Relaxed structures from a DFT study of a vacancy of Se beside a vacancy of Se in the same plane in free-standing monolayer InSe

They can include metastable forms and reference structures, such as a clean host or a free molecule. Learned potentials proposed many of the starting structures, and made any amorphous part.

A slab (In72Se70), relaxed in HSE06:
142
Lattice="24.2335 0 0 -12.1167 20.9868 0 0 0 21" pbc="T T F"
Se 0.004 2.3 7.645
Se -2.032 5.862 7.795
Se 4.061 2.327 7.912
Se 20.2 2.303 7.884
Se 18.196 5.846 7.939
Se 1.97 5.858 7.909
Se -4.032 9.363 7.931
Se -0.022 9.365 7.916
Se -10.084 19.798 7.93
Se 10.065 19.769 7.906
Se 16.17 2.344 7.993
Se 8.08 2.356 8.018
Se 12.127 2.359 8.035
Se 6.028 5.847 8.038
Se 4.017 9.309 8.022
Se 16.159 9.321 8.016
Se -6.061 12.845 7.994
Se 2.015 12.84 7.997
Se 6.045 12.799 8.037
Se 10.087 12.796 8.04
Se 14.137 12.805 8.025
Se -2.021 12.876 7.964
Se -8.076 16.321 7.989
Se 4.035 16.32 8.01
Se 8.067 16.289 8.007
Se 12.114 16.285 7.982
Se -4.035 16.353 7.99
Se 0.006 16.356 7.999
Se -6.038 19.827 7.959
Se 2.023 19.841 8.004
Se 6.044 19.804 7.963
Se -2.009 19.85 8.006
Se 10.091 5.843 8.068
Se 14.153 5.844 8.053
Se 8.063 9.314 8.059
Se 12.113 9.315 8.058
In -0.029 0.052 9.016
In -1.963 3.546 8.984
In 1.939 3.466 8.993
In 4.047 0.003 9.173
In 8.077 0.013 9.249
In 16.171 0.013 9.241
In 6.033 3.499 9.243
In 18.23 3.517 9.177
In -4 7.015 9.213
In -0.07 7.024 9.213
In -6.03 10.496 9.228
In -2.023 10.526 9.199
In 1.969 10.49 9.225
In -4.036 14.015 9.238
In -0.007 14.015 9.24
In -6.059 17.505 9.235
In 6.056 17.488 9.248
In 10.098 17.465 9.22
In 14.126 17.478 9.215
In 8.075 20.982 9.172
In 12.127 0.019 9.27
In 10.1 3.502 9.297
In 14.167 3.503 9.282
In 3.952 6.967 9.255
In 8.052 6.986 9.313
In 12.13 6.988 9.317
In 16.219 6.985 9.266
In 6.024 10.468 9.296
In 10.088 10.471 9.309
In 14.151 10.475 9.288
In -8.075 13.992 9.259
In 4.024 13.988 9.27
In 8.064 13.966 9.284
In 12.115 13.966 9.271
In -2.016 17.514 9.252
In 2.024 17.509 9.259
In -1.431 2.876 11.712
In 1.784 3.436 11.818
In -0.019 0.115 11.867
In 4.017 0.032 11.965
In 8.06 0.026 12.048
In 16.209 0.041 12.039
In 5.958 3.507 12.04
In 18.399 3.535 11.969
In -3.56 6.948 12.021
In -0.565 6.909 12.008
In -6.01 10.479 12.026
In -2.023 10.548 12.005
In 1.938 10.452 12.022
In -4.041 14.024 12.037
In -0.003 14.021 12.04
In -6.074 17.524 12.034
In 6.072 17.501 12.048
In 10.12 17.482 12.02
In 14.105 17.506 12.012
In 8.122 20.98 11.974
In 12.138 0.03 12.069
In 10.092 3.503 12.097
In 14.228 3.51 12.08
In 3.802 6.92 12.06
In 8.012 6.973 12.114
In 12.161 6.979 12.118
In 16.347 6.975 12.07
In 5.997 10.443 12.096
In 10.085 10.463 12.11
In 14.169 10.464 12.088
In -8.075 14.002 12.059
In 4.018 13.983 12.069
In 8.064 13.97 12.083
In 12.12 13.966 12.072
In -2.019 17.523 12.052
In 2.035 17.523 12.058
Se 20.548 2.383 13.101
Se 1.619 5.704 13.143
Se 3.81 2.371 13.183
Se 18.496 5.846 13.218
Se -3.986 9.31 13.243
Se -0.078 9.266 13.235
Se -10.185 19.924 13.175
Se 10.176 19.867 13.211
Se 8.005 2.357 13.3
Se 12.161 2.363 13.32
Se 16.338 2.385 13.256
Se 5.907 5.82 13.299
Se 10.084 5.834 13.344
Se 14.257 5.844 13.314
Se 3.934 9.262 13.3
Se 16.222 9.312 13.311
Se -6.046 12.831 13.285
Se 1.988 12.802 13.287
Se 6.031 12.801 13.325
Se 10.094 12.816 13.336
Se 14.151 12.817 13.32
Se -2.024 12.866 13.29
Se 4.051 16.337 13.305
Se 8.098 16.338 13.296
Se 12.121 16.326 13.297
Se -8.104 16.369 13.284
Se -4.056 16.365 13.291
Se 0.007 16.359 13.3
Se -6.112 19.869 13.278
Se -2.025 19.861 13.304
Se 2.066 19.866 13.303
Se 6.123 19.857 13.282
Se 8.039 9.31 13.355
Se 12.133 9.32 13.353

A slab (In72Se70, charge -1, net moment 1 μB), relaxed in r2SCAN+rVV10:
142
Lattice="24.0428 0 0 -12.0214 20.8217 0 0 0 21" pbc="T T F"
Se -2.048 5.85 7.681
Se -0.033 2.339 7.84
Se 20.02 2.357 7.844
Se 17.942 5.771 7.801
Se -4.034 9.344 7.757
Se 3.996 2.291 7.908
Se 8.01 2.303 7.949
Se 16.009 2.318 7.924
Se 1.99 5.73 7.886
Se 13.962 5.787 7.921
Se 0.012 9.251 7.874
Se 15.984 9.28 7.896
Se -1.987 12.74 7.9
Se -6.031 12.754 7.914
Se -8.017 16.209 7.942
Se -3.986 16.191 7.931
Se -5.982 19.649 7.922
Se -10.011 19.689 7.909
Se -1.979 19.654 7.948
Se 10.038 19.705 7.922
Se 12.009 2.309 7.954
Se 5.977 5.776 7.968
Se 9.974 5.784 7.962
Se 4 9.221 7.99
Se 7.986 9.257 7.995
Se 11.978 9.271 7.961
Se 2.025 12.711 7.972
Se 6.015 12.722 8.021
Se 9.996 12.746 7.997
Se 13.994 12.756 7.953
Se 0.029 16.189 7.955
Se 4.036 16.198 7.995
Se 8.032 16.223 8.012
Se 12.006 16.227 7.971
Se 2.022 19.66 7.957
Se 6.036 19.69 7.969
In 19.989 6.987 8.981
In -2 3.569 9.105
In -0.066 6.887 9.09
In 16.002 6.946 9.14
In -6.01 10.41 9.135
In -2.018 10.389 9.112
In 16.043 0.021 9.221
In 0.015 0.071 9.245
In 20.081 0.089 9.179
In 1.958 3.426 9.244
In 5.969 3.438 9.206
In 10.001 3.464 9.229
In 14.02 3.477 9.208
In 18.045 3.495 9.154
In 3.926 6.877 9.234
In 7.968 6.928 9.249
In 11.981 6.947 9.222
In 1.973 10.377 9.223
In 14 10.432 9.207
In -8.024 13.9 9.215
In -4 13.869 9.185
In 0.005 13.868 9.217
In 12.007 13.922 9.249
In -5.995 17.348 9.206
In -1.987 17.34 9.218
In -10.015 17.405 9.207
In 2.019 17.355 9.244
In -8.002 20.814 9.193
In -3.998 20.807 9.213
In 0.016 20.817 9.227
In 5.978 10.395 9.279
In 9.987 10.426 9.26
In 4.003 13.884 9.273
In 8.008 13.913 9.288
In 6.028 17.393 9.266
In 10.033 17.442 9.254
In -2.187 4.396 11.805
In 20.059 6.766 11.79
In 18.078 3.515 11.949
In -0.168 6.576 11.898
In 15.994 6.956 11.923
In -2.006 10.293 11.896
In 18.057 10.336 11.922
In 16.084 0.031 12.004
In 20.192 0.237 11.962
In 0.201 0.489 12.041
In 1.657 3.058 12.039
In 5.95 3.425 11.989
In 10.006 3.458 12.013
In 14.044 3.48 11.994
In 3.866 6.771 12.025
In 7.955 6.919 12.033
In 11.981 6.946 12.006
In 1.931 10.273 12.006
In 9.982 10.429 12.045
In 14.001 10.435 11.99
In -3.983 13.82 11.969
In 0.004 13.823 12.001
In -8.004 13.872 11.999
In 12.007 13.939 12.034
In -5.977 17.318 11.991
In -1.975 17.318 12.004
In 2.032 17.346 12.029
In -10.006 17.413 11.99
In 6.064 17.442 12.05
In 10.092 17.555 12.043
In -7.958 20.787 11.983
In -3.978 20.797 11.999
In 0.039 20.812 12.012
In 5.951 10.368 12.065
In 3.995 13.864 12.058
In 8.016 13.945 12.073
Se 20.268 2.624 13.146
Se -3.989 9.075 13.126
Se 3.959 2.267 13.241
Se 1.849 5.503 13.221
Se 14.01 5.803 13.249
Se 18 5.834 13.191
Se -0.094 8.979 13.151
Se 16.022 9.258 13.217
Se -1.997 12.601 13.221
Se -5.992 12.653 13.223
Se -9.997 19.717 13.243
Se 6.149 19.812 13.242
Se 10.19 19.947 13.229
Se 7.997 2.292 13.265
Se 12.039 2.315 13.271
Se 16.078 2.353 13.256
Se 5.953 5.732 13.286
Se 9.988 5.776 13.289
Se 3.936 9.133 13.282
Se 7.987 9.237 13.316
Se 12.008 9.264 13.281
Se 1.982 12.626 13.275
Se 6.009 12.715 13.318
Se 14.017 12.743 13.277
Se 10.017 12.751 13.319
Se -3.976 16.131 13.258
Se 0.026 16.147 13.278
Se -8.003 16.193 13.256
Se 4.052 16.215 13.3
Se 8.085 16.302 13.303
Se 12.039 16.265 13.292
Se -5.961 19.621 13.275
Se -1.965 19.638 13.275
Se 2.059 19.673 13.286

A slab (In72Se70, charge -1, net moment 1 μB), relaxed in r2SCAN+rVV10:
142
Lattice="24.0428 0 0 -12.0214 20.8217 0 0 0 21" pbc="T T F"
Se -0.006 2.288 7.675
Se -2.028 5.791 7.679
Se 20.013 2.3 7.787
Se 3.989 2.304 7.894
Se 16.016 2.318 7.915
Se 1.962 5.756 7.893
Se 18.017 5.79 7.861
Se -0.017 9.243 7.894
Se -4.008 9.284 7.864
Se 16.013 9.256 7.938
Se -6.014 12.732 7.937
Se -1.998 12.747 7.912
Se -8.008 16.186 7.935
Se -3.995 16.201 7.94
Se 12.016 16.177 7.934
Se -9.991 19.648 7.859
Se 10.014 19.645 7.853
Se -5.988 19.658 7.911
Se 2.009 19.669 7.948
Se 6.006 19.652 7.913
Se 8.001 2.321 7.965
Se 12.013 2.326 7.969
Se 5.971 5.783 7.981
Se 9.994 5.789 8.002
Se 14.013 5.793 7.971
Se 3.987 9.219 7.98
Se 7.989 9.239 8.008
Se 12 9.247 7.992
Se 2.004 12.709 7.964
Se 6.003 12.699 8
Se 10.002 12.707 7.99
Se 14.014 12.716 7.966
Se 0.014 16.203 7.951
Se 4.013 16.18 7.967
Se 8.016 16.178 7.968
Se -1.99 19.673 7.951
In -1.972 3.486 9.015
In 20.058 0.032 9.12
In 0.006 0.051 9.092
In 1.904 3.413 9.15
In 18.072 3.472 9.125
In -3.955 6.92 9.102
In -0.095 6.883 9.147
In 12.032 0.005 9.23
In 16.048 0.012 9.199
In 5.953 3.449 9.217
In 14.038 3.469 9.227
In 3.912 6.884 9.241
In 16.063 6.932 9.203
In -5.993 10.397 9.182
In -2.006 10.412 9.167
In 1.957 10.372 9.216
In 14.025 10.402 9.24
In -8.013 13.881 9.222
In -3.998 13.88 9.204
In -0.004 13.88 9.216
In 12.014 13.883 9.238
In -10.02 17.372 9.177
In -6.007 17.359 9.203
In -1.995 17.357 9.221
In 2.014 17.358 9.229
In 6.016 17.362 9.224
In 10.028 17.384 9.197
In -8.015 20.818 9.164
In -4.01 20.819 9.216
In 10 3.463 9.254
In 7.966 6.918 9.274
In 12.013 6.932 9.265
In 5.968 10.38 9.274
In 9.996 10.397 9.273
In 3.993 13.869 9.252
In 8.003 13.877 9.263
In 20.146 0.115 11.904
In 0.118 0.4 11.899
In 1.511 3.168 11.941
In 18.187 3.508 11.908
In -1.621 3.691 11.874
In -0.505 6.672 11.938
In -3.601 6.844 11.911
In 4.003 0.01 11.951
In 8.01 0.005 12.001
In 12.052 0.014 12.015
In 16.096 0.039 11.983
In 5.874 3.448 12
In 9.993 3.463 12.038
In 14.086 3.477 12.011
In 3.772 6.805 12.029
In 16.161 6.932 11.988
In 1.916 10.306 11.998
In -5.973 10.37 11.966
In -1.998 10.403 11.954
In 14.035 10.398 12.025
In -8.007 13.885 12.006
In -3.995 13.876 11.989
In 0.003 13.876 12.001
In 3.989 13.864 12.036
In 8.011 13.904 12.048
In 12.015 13.896 12.023
In -10.034 17.404 11.96
In -6.01 17.365 11.988
In -1.99 17.36 12.006
In 2.032 17.371 12.014
In 6.048 17.401 12.008
In 10.078 17.47 11.982
In 7.933 6.906 12.06
In 12.04 6.926 12.05
In 5.94 10.358 12.059
In 9.991 10.395 12.058
Se 20.317 2.474 13.096
Se 1.667 5.59 13.134
Se 3.8 2.32 13.185
Se 16.161 2.366 13.228
Se 18.271 5.818 13.159
Se -0.097 9.074 13.186
Se -3.968 9.179 13.191
Se -5.996 12.7 13.25
Se -8.029 16.221 13.248
Se -10.065 19.737 13.184
Se 6.124 19.753 13.225
Se 10.168 19.855 13.152
Se 7.942 2.321 13.267
Se 12.051 2.333 13.281
Se 5.882 5.752 13.286
Se 9.998 5.781 13.306
Se 14.111 5.797 13.269
Se 3.914 9.159 13.285
Se 7.975 9.232 13.325
Se 16.064 9.244 13.268
Se 12.024 9.251 13.312
Se -1.999 12.709 13.264
Se 1.975 12.66 13.267
Se 5.998 12.709 13.304
Se 10.016 12.729 13.311
Se 14.029 12.727 13.283
Se -4.005 16.197 13.262
Se 0.021 16.201 13.275
Se 4.04 16.211 13.28
Se 12.03 16.231 13.264
Se 8.07 16.264 13.265
Se -6.023 19.677 13.262
Se -1.989 19.68 13.276
Se 2.064 19.699 13.271

A slab (In72Se70, charge -1, net moment 1 μB), relaxed in HSE06:
142
Lattice="24.2335 0 0 -12.1167 20.9868 0 0 0 21" pbc="T T F"
Se -0.004 2.306 7.68
Se -2.044 5.841 7.677
Se 20.166 2.315 7.807
Se 4.026 2.322 7.916
Se 16.145 2.337 7.944
Se 1.979 5.806 7.906
Se 18.159 5.836 7.881
Se -0.015 9.322 7.915
Se -4.038 9.368 7.874
Se -2.009 12.853 7.935
Se -10.063 19.802 7.878
Se -6.03 19.816 7.937
Se 6.058 19.81 7.945
Se 10.095 19.804 7.883
Se 8.068 2.341 7.99
Se 12.111 2.345 7.995
Se 6.017 5.829 8.012
Se 10.073 5.836 8.028
Se 14.125 5.84 7.996
Se 4.019 9.292 8.012
Se 8.053 9.313 8.036
Se 12.096 9.323 8.018
Se 16.141 9.332 7.961
Se -6.059 12.838 7.957
Se 2.023 12.812 7.99
Se 6.052 12.802 8.028
Se 10.083 12.81 8.018
Se 14.127 12.82 7.99
Se -8.068 16.317 7.958
Se -4.022 16.333 7.962
Se 0.018 16.334 7.976
Se 4.048 16.311 7.995
Se 8.082 16.309 7.998
Se 12.113 16.309 7.963
Se -2.001 19.831 7.976
Se 2.029 19.826 7.976
In -1.987 3.518 8.987
In 20.219 0.033 9.131
In 0.015 0.055 9.085
In 1.919 3.444 9.14
In 18.216 3.503 9.13
In -0.098 6.936 9.136
In -3.984 6.983 9.08
In 8.08 -0.001 9.221
In 12.131 0.007 9.235
In 16.178 0.013 9.207
In 6.003 3.475 9.223
In 14.15 3.499 9.232
In 3.939 6.938 9.249
In 16.191 6.99 9.203
In -6.038 10.485 9.18
In -2.021 10.498 9.165
In 1.973 10.457 9.223
In 14.137 10.487 9.242
In -8.073 13.994 9.223
In -4.027 13.994 9.204
In 0.001 13.993 9.22
In 12.112 13.995 9.243
In -10.095 17.511 9.182
In -6.05 17.498 9.205
In -2.006 17.496 9.224
In 2.034 17.498 9.235
In 6.067 17.5 9.233
In 10.11 17.523 9.206
In -8.075 20.984 9.167
In 10.082 3.492 9.258
In 8.031 6.974 9.28
In 12.109 6.988 9.269
In 6.016 10.463 9.281
In 10.076 10.481 9.278
In 4.027 13.981 9.258
In 8.068 13.988 9.27
In 20.312 0.118 11.928
In 0.137 0.389 11.907
In 1.534 3.187 11.944
In 18.335 3.539 11.927
In -1.648 3.718 11.87
In -0.504 6.733 11.942
In -3.636 6.917 11.903
In 4.037 0.011 11.969
In 8.077 0.006 12.02
In 12.15 0.016 12.034
In 16.228 0.042 12.005
In 5.927 3.471 12.02
In 14.199 3.508 12.03
In 16.29 6.989 12.003
In 1.931 10.392 12.02
In -6.015 10.458 11.978
In -2.011 10.485 11.967
In 14.15 10.482 12.041
In -8.067 13.997 12.021
In -4.024 13.988 12.003
In 0.005 13.987 12.019
In 12.114 14.008 12.042
In -10.105 17.543 11.98
In -6.053 17.503 12.004
In -2.002 17.498 12.023
In 2.05 17.51 12.034
In 6.099 17.538 12.031
In 10.16 17.61 12.005
In 10.076 3.491 12.057
In 3.793 6.853 12.051
In 7.996 6.961 12.08
In 12.135 6.983 12.068
In 5.988 10.44 12.08
In 10.073 10.479 12.078
In 4.023 13.975 12.057
In 8.076 14.014 12.069
Se 20.473 2.494 13.098
Se 1.667 5.624 13.125
Se 18.422 5.87 13.146
Se 10.257 20.016 13.149
Se 3.837 2.336 13.18
Se 16.289 2.389 13.224
Se -0.098 9.15 13.179
Se -3.996 9.258 13.182
Se -6.04 12.804 13.243
Se -8.086 16.348 13.244
Se -10.134 19.891 13.185
Se 6.175 19.909 13.224
Se 8.013 2.338 13.266
Se 12.15 2.353 13.279
Se 5.926 5.795 13.28
Se 10.078 5.827 13.303
Se 14.224 5.846 13.264
Se 3.943 9.229 13.28
Se 8.04 9.305 13.323
Se 12.123 9.325 13.308
Se 16.198 9.319 13.259
Se -2.014 12.811 13.255
Se 1.993 12.765 13.265
Se 6.047 12.809 13.303
Se 10.099 12.831 13.308
Se 14.144 12.83 13.278
Se -4.032 16.326 13.256
Se 0.023 16.33 13.272
Se 4.074 16.341 13.279
Se 8.136 16.391 13.265
Se 12.131 16.363 13.261
Se -6.066 19.832 13.257
Se -2.001 19.836 13.272
Se 2.082 19.857 13.269

A slab (In72Se70, charge -2), relaxed in r2SCAN+rVV10:
142
Lattice="24.0428 0 0 -12.0214 20.8217 0 0 0 21" pbc="T T F"
Se -0.056 2.285 7.731
Se 19.988 2.288 7.696
Se -2.058 5.763 7.712
Se 18.007 5.789 7.809
Se -4.006 9.306 7.794
Se -9.978 19.646 7.807
Se 10.011 19.643 7.814
Se 3.951 2.317 7.927
Se 11.999 2.325 7.944
Se 16.005 2.319 7.887
Se 1.942 5.747 7.918
Se 14 5.794 7.935
Se -0.024 9.21 7.92
Se 16.011 9.256 7.9
Se -6.015 12.737 7.901
Se -1.993 12.741 7.899
Se 14.01 12.718 7.926
Se -8.007 16.188 7.903
Se -3.995 16.204 7.914
Se 0.013 16.199 7.931
Se 4.007 16.172 7.944
Se 8.011 16.171 7.937
Se 12.013 16.182 7.904
Se 6.004 19.645 7.889
Se -5.996 19.668 7.904
Se -1.995 19.675 7.932
Se 2.005 19.667 7.922
Se 7.981 2.325 7.957
Se 5.948 5.779 7.989
Se 9.979 5.787 7.98
Se 3.973 9.203 7.987
Se 7.979 9.234 7.989
Se 11.992 9.247 7.958
Se 1.998 12.693 7.954
Se 5.995 12.691 7.98
Se 9.996 12.705 7.959
In 0.015 0.022 9.112
In 20.066 0.06 9.072
In 18.096 3.468 9.07
In 21.986 3.457 9.134
In -3.983 6.951 9.099
In -5.98 10.391 9.136
In -10.021 17.391 9.142
In 8.005 0 9.204
In 12.032 0.006 9.205
In 16.051 0.015 9.167
In 1.841 3.411 9.207
In 5.929 3.445 9.229
In 9.988 3.462 9.234
In 14.032 3.472 9.194
In -0.134 6.834 9.191
In 12.007 6.93 9.233
In 16.069 6.922 9.158
In -2.024 10.394 9.153
In 1.942 10.357 9.225
In 9.99 10.396 9.243
In 14.025 10.401 9.199
In -8.014 13.883 9.184
In -4 13.878 9.175
In -0.004 13.875 9.201
In 3.986 13.862 9.233
In 7.998 13.876 9.235
In 12.012 13.888 9.201
In -6.011 17.361 9.178
In -1.997 17.356 9.198
In 2.014 17.359 9.205
In 6.016 17.359 9.195
In 10.022 17.399 9.163
In -8.041 20.817 9.163
In 3.884 6.87 9.269
In 7.952 6.913 9.26
In 5.956 10.372 9.259
In 20.167 0.146 11.863
In 0.177 0.408 11.92
In 18.219 3.509 11.861
In -3.565 6.874 11.905
In 16.175 6.925 11.943
In -5.963 10.373 11.921
In -1.999 10.392 11.946
In -10.022 17.406 11.926
In 10.079 17.489 11.948
In 3.995 0.015 11.956
In 8.014 0.007 11.988
In 12.059 0.017 11.99
In 16.107 0.046 11.95
In 1.444 3.15 12.004
In 5.871 3.442 12.013
In 9.995 3.462 12.018
In 14.089 3.482 11.977
In -1.58 3.731 11.999
In -0.538 6.625 11.992
In 7.932 6.905 12.045
In 12.042 6.925 12.018
In 1.912 10.305 12.008
In 5.939 10.359 12.044
In 9.991 10.396 12.027
In 14.037 10.397 11.983
In -8.006 13.883 11.966
In -3.995 13.875 11.96
In 0.006 13.877 11.985
In 3.989 13.867 12.018
In 8.012 13.908 12.019
In 12.015 13.899 11.985
In -6.009 17.364 11.963
In -1.987 17.36 11.983
In 2.037 17.376 11.99
In 6.054 17.404 11.978
In 3.759 6.796 12.06
Se 20.287 2.462 13.118
Se 18.27 5.821 13.114
Se 10.17 19.855 13.122
Se 3.82 2.314 13.201
Se 16.165 2.378 13.181
Se 1.693 5.604 13.192
Se 14.112 5.802 13.233
Se -0.094 9.092 13.194
Se -3.988 9.216 13.19
Se 16.065 9.244 13.218
Se -6.001 12.703 13.213
Se -1.999 12.717 13.239
Se 14.027 12.725 13.243
Se -8.023 16.208 13.216
Se -4.001 16.196 13.236
Se 12.031 16.23 13.222
Se 8.074 16.263 13.235
Se -10.032 19.69 13.203
Se -6.011 19.67 13.244
Se 2.072 19.704 13.243
Se 6.136 19.755 13.18
Se 7.96 2.318 13.261
Se 12.058 2.335 13.256
Se 5.901 5.756 13.289
Se 10.005 5.783 13.282
Se 3.927 9.173 13.287
Se 7.982 9.236 13.304
Se 12.027 9.253 13.276
Se 1.98 12.675 13.259
Se 6.003 12.715 13.282
Se 10.019 12.73 13.277
Se 0.026 16.207 13.253
Se 4.045 16.216 13.256
Se -1.978 19.68 13.254

A slab (In72Se70, charge -2), relaxed in r2SCAN+rVV10:
142
Lattice="24.0428 0 0 -12.0214 20.8217 0 0 0 21" pbc="T T F"
Se 17.911 5.754 7.747
Se -4.039 9.402 7.661
Se -2.083 5.916 7.798
Se -0.076 2.391 7.932
Se 20.031 2.382 7.9
Se 1.976 5.744 7.921
Se 13.941 5.782 7.908
Se 0.02 9.23 7.894
Se 15.982 9.286 7.887
Se -1.979 12.735 7.92
Se -6.042 12.775 7.913
Se -3.987 16.194 7.943
Se -5.99 19.657 7.949
Se 3.976 2.307 7.965
Se 8.002 2.302 7.97
Se 12.004 2.303 7.966
Se 16.014 2.321 7.958
Se 5.977 5.776 7.983
Se 9.967 5.782 7.96
Se 4 9.222 8.02
Se 7.985 9.265 8.001
Se 11.972 9.28 7.953
Se 2.033 12.706 7.997
Se 6.018 12.733 8.037
Se 9.994 12.762 8.008
Se 13.989 12.772 7.952
Se -8.027 16.23 7.962
Se 0.034 16.186 7.973
Se 4.043 16.203 8.024
Se 8.037 16.241 8.046
Se 12.001 16.249 8.001
Se -10.029 19.72 7.956
Se -1.979 19.651 7.969
Se 2.027 19.659 7.98
Se 6.049 19.707 8.014
Se 10.04 19.737 7.979
In 19.877 7.088 9.032
In 16.01 6.932 9.111
In -5.983 10.405 9.108
In -2.036 10.351 9.099
In 4.014 0.004 9.234
In 20.084 0.129 9.24
In 5.966 3.447 9.238
In 9.999 3.466 9.238
In 14.017 3.485 9.216
In 18.052 3.537 9.184
In -2.045 3.655 9.238
In -0.066 6.896 9.236
In 11.977 6.951 9.212
In 14.004 10.437 9.194
In -8.026 13.91 9.221
In -3.999 13.861 9.189
In 0.007 13.858 9.235
In -1.985 17.332 9.234
In -10.02 17.431 9.236
In -5.995 17.35 9.223
In -3.998 20.806 9.234
In 0.019 20.816 9.245
In 16.045 0.03 9.253
In 0.006 0.123 9.315
In 1.933 3.466 9.306
In 3.916 6.871 9.258
In 7.967 6.932 9.252
In 1.954 10.363 9.251
In 5.976 10.4 9.294
In 9.989 10.434 9.26
In 4.002 13.883 9.296
In 8.008 13.924 9.307
In 12.008 13.935 9.261
In 2.019 17.354 9.267
In 6.028 17.408 9.3
In 10.034 17.47 9.293
In 20.02 6.67 11.808
In -2.196 4.471 11.938
In 15.974 6.942 11.894
In -2.013 10.204 11.893
In 18.092 10.297 11.898
In 16.081 0.031 12.034
In 20.196 0.267 12.026
In 5.972 3.426 12.021
In 10.014 3.456 12.023
In 14.04 3.485 12.003
In 18.087 3.535 11.989
In -0.11 6.401 12.046
In 3.921 6.764 12.05
In 7.98 6.923 12.034
In 11.977 6.949 11.994
In 1.909 10.23 12.035
In 9.987 10.437 12.045
In 14.006 10.439 11.976
In -3.977 13.79 11.972
In 0.003 13.793 12.017
In -7.995 13.863 12.003
In 12.013 13.946 12.045
In -5.967 17.304 12.008
In -1.972 17.299 12.02
In -9.997 17.417 12.019
In -7.945 20.781 12.022
In -3.969 20.786 12.019
In 0.042 20.804 12.03
In 0.226 0.522 12.116
In 1.675 3.089 12.11
In 5.956 10.375 12.078
In 3.99 13.854 12.081
In 8.018 13.954 12.092
In 2.028 17.334 12.052
In 6.062 17.447 12.082
In 10.098 17.578 12.081
Se -4.005 9.035 13.138
Se 20.241 2.626 13.23
Se 13.982 5.81 13.247
Se 17.902 5.836 13.233
Se -0.092 8.932 13.178
Se 16.02 9.256 13.18
Se -1.997 12.55 13.203
Se -5.993 12.63 13.212
Se 4.003 2.251 13.281
Se 8.02 2.28 13.285
Se 12.038 2.308 13.283
Se 16.059 2.351 13.271
Se 2.015 5.49 13.339
Se 6.016 5.734 13.313
Se 10.001 5.776 13.294
Se 3.957 9.136 13.297
Se 8 9.243 13.32
Se 12.012 9.269 13.272
Se 1.984 12.607 13.293
Se 6.017 12.72 13.339
Se 14.019 12.741 13.279
Se 10.023 12.755 13.328
Se -3.97 16.105 13.268
Se 0.024 16.125 13.295
Se -7.994 16.181 13.271
Se 4.05 16.207 13.323
Se 8.089 16.306 13.328
Se 12.043 16.265 13.315
Se -5.942 19.602 13.3
Se -1.958 19.621 13.29
Se -9.978 19.706 13.292
Se 2.053 19.66 13.309
Se 6.142 19.81 13.279
Se 10.199 19.955 13.282
